Relaxed structures: GaSb/In0.5Ga0.5As0.875Sb0.125 on GaSb(001)

Each layer is strained to the substrate's lattice, and an alloy is one quasirandom cell.

A superlattice of the two layers (As21Ga36In12Sb27), relaxed in r2SCAN:
96
Lattice="8.6394 0 0 0 8.6394 0 0 0 35.5228" pbc="T T T"
Ga 0.018 4.335 0.739
Ga 4.292 4.325 0.789
Ga 0.049 8.627 0.765
Ga 4.268 8.637 0.807
Sb 2.143 4.314 2.314
Sb 6.487 4.337 2.264
Sb 6.488 8.624 2.256
Sb 2.147 0.006 2.356
Ga 6.487 2.158 3.778
Ga 2.152 6.468 3.839
Ga 6.484 6.482 3.808
Ga 2.148 2.172 3.851
Sb 4.334 2.163 5.335
Sb 4.325 6.476 5.343
Sb 8.62 2.163 5.352
Sb 8.63 6.477 5.354
Ga 4.324 0.001 6.865
Ga 8.634 0 6.872
Ga 4.326 4.318 6.87
Ga 8.633 4.32 6.879
Sb 2.159 0 8.393
Sb 2.162 4.319 8.399
Sb 6.479 4.321 8.403
Sb 6.48 8.638 8.399
Ga 2.158 2.157 9.926
Ga 6.484 2.16 9.921
Ga 2.159 6.482 9.93
Ga 6.483 6.479 9.926
Sb 4.327 2.155 11.44
Sb 8.636 2.163 11.456
Sb 4.328 6.485 11.45
Sb 8.634 6.477 11.463
Ga 4.34 0.006 12.979
Ga 8.625 0.004 12.984
Ga 4.324 4.316 12.958
Ga 8.638 4.316 12.999
Sb 2.166 0.004 14.467
Sb 6.48 0.012 14.545
Sb 2.183 4.317 14.496
Sb 6.459 4.309 14.514
Ga 2.182 2.141 16.004
Ga 2.183 6.499 15.992
Ga 6.46 6.464 16.045
Ga 6.46 2.178 16.094
Sb 0.047 2.213 17.534
Sb 0.027 6.438 17.496
Sb 4.275 2.134 17.614
Sb 4.296 6.504 17.574
Ga 0.143 4.343 19.061
Ga 4.2 4.337 19.075
In 0.019 8.627 19.222
Ga 4.293 8.619 19.186
Sb 6.496 4.312 20.41
As 2.167 4.403 20.523
As 6.36 0.003 20.572
As 2.275 8.551 20.649
Ga 2.193 6.447 21.994
In 6.437 2.125 22.118
In 2.201 2.192 22.051
In 6.456 6.51 22.091
As 0.134 6.488 23.405
As 0.015 2.141 23.536
As 4.193 6.372 23.475
As 4.302 2.259 23.653
In 0.041 4.355 24.975
Ga 4.274 4.382 24.957
In 0.063 8.594 25.003
In 4.275 8.573 24.964
As 6.355 4.442 26.321
As 2.286 4.333 26.44
As 6.469 8.512 26.435
As 2.191 8.623 26.549
Ga 2.292 2.176 27.765
In 6.345 2.192 27.763
Ga 6.429 6.44 27.804
Ga 2.203 6.459 27.814
As 0.012 6.389 29.066
Sb 0.11 2.262 29.193
As 4.299 6.486 29.194
As 4.196 2.149 29.314
Ga 4.198 4.37 30.55
Ga 0.134 4.472 30.596
In 0.022 8.511 30.64
Ga 4.265 8.586 30.618
Sb 6.475 4.344 31.913
As 2.178 4.461 32.026
As 6.36 8.615 31.97
As 2.252 8.511 32.09
In 2.172 2.175 33.443
In 6.457 2.086 33.524
Ga 2.201 6.477 33.519
In 6.433 6.551 33.577
As 0.108 6.499 34.922
As 0.018 2.143 34.986
As 4.291 2.157 35.027
As 4.203 6.484 35.008
